Computed properties of Fr2AgBiCl6 (Fm-3m)

The starting structure is a guess, made by putting other elements into another crystal's structure, with its cell estimated from like compounds, by learned potentials and a fit to DFT's volumes.

Our DFT code relaxed the cell in r2SCAN, with our DFT code's soft PAW datasets, plane waves to 500 eV, Gaussian smearing of 0.02 eV. That geometry also served for the hybrid HSE06 (VASP). A copy was also relaxed with PBEsol (our DFT code).

Computing times, on virtual CPUs of a shared AMD EPYC server
Method | k-points | One run
r2SCAN (our DFT code) | 4×4×4 | 34 s on 1 CPU
PBEsol (our DFT code) | 4×4×4 | 20 s on 1 CPU
r2SCAN+D3(BJ)-ATM (our DFT code) | 4×4×4 | 21 s on 1 CPU
HSE06 (VASP) | 2×2×2 | not given
PBE0-1/3 (our DFT code) | 2×2×2 | 60 s on 1 CPU
HSE06+BSE (VASP) | 5×5×5 | not given
One run is the wall time to compute the 10-atom cell from scratch, at fixed geometry with those k-points, plus any analysis of its bands, orbitals and charges, which differs between methods. The time of a method with +BSE in its name includes its semilocal bands and screening, but not the run whose gap it borrows.

Spin-orbit coupling is left out of the properties listed below, though the crystal holds Bi.

The crystal is cubic (Fm-3m). Its primitive cell in POSCAR format:
Fr2AgBiCl6
1.0
0 5.4299 5.4299
5.4299 0 5.4299
5.4299 5.4299 0
Cl Ag Bi Fr
6 1 1 2
Direct
0.75 0.25 0.25
0.25 0.75 0.75
0.25 0.75 0.25
0.75 0.25 0.75
0.25 0.25 0.75
0.75 0.75 0.25
0 0 0
0.5 0.5 0.5
0.25 0.25 0.25
0.75 0.75 0.75

Property | Method and value
Band gap (eV) | r2SCAN gives 2.22, HSE06 gives 2.88, PBEsol gives 1.60
Formation energy (eV/atom) | r2SCAN gives −1.573, PBEsol gives −1.373
Volume per atom (Å³) | r2SCAN gives 32.02, PBEsol gives 30.73
Mean static permittivity | r2SCAN gives 10.3, PBEsol gives 12.0
Bulk modulus (GPa) | PBEsol gives 30
Harmonic-mean electron mass (m_e) | r2SCAN gives 0.382, PBEsol gives 0.365

In r2SCAN the gap is indirect; the valence edge is mainly Cl p and Ag d; the conduction edge is mainly Bi p and Ag s. PBE0-1/3 typically makes a semiconductor's gap 1.1 eV too wide. The hybrid PBE0-1/3 in our DFT code disagrees on the band gap, giving 4.16 eV. Excitons were added by the Bethe-Salpeter equation (HSE06+BSE, in VASP), on r2SCAN bands moved rigidly to the gap of HSE06. In tests, such excitons' binding energies lay 10 to 90% above those of published calculations. The ions are held still. In a polar crystal their screening weakens the real binding, at times severalfold if it is well under 1 eV. The equation's k-mesh and limited bands can put its refractive index 5% off, or 10% near the absorption edge. HSE06's gap is often 1 to 3 eV too narrow in a wide-gap crystal, and about 1 eV in a thin film, which puts the excitons too low by as much, and an index up to 15% too high. In HSE06+BSE, the lowest direct exciton's binding energy is 0.72 eV, the lowest bright exciton's energy is 3.35 eV and the mean refractive index at 589 nm is 2.19. The binding energy counts from the smallest direct gap, and that exciton is dark or weak.

At 0 K, r2SCAN finds no imaginary vibration at the zone centre.